Relaxed crystal structures

Na4SnO4 (I-4), relaxed in r2SCAN+rVV10:
{"group": "I-4", "cell": {"a": 7.834, "c": 5.486}, "sites": [["Sn", "2a", 0, 0, 0], ["O", "8g", 0.1701, 0.1064, 0.2149], ["Na", "8g", 0.2591, 0.8878, 0.4521]]}

Na8SnO6 (R-3), relaxed in r2SCAN+rVV10:
{"group": "R-3", "cell": {"a": 6.235, "c": 16.666}, "sites": [["Sn", "3a", 0, 0, 0], ["Na", "6c", 0, 0, 0.3408], ["O", "18f", 0.0142, 0.2928, 0.0727], ["Na", "18f", 0.3851, 0.3626, 0.1156]]}
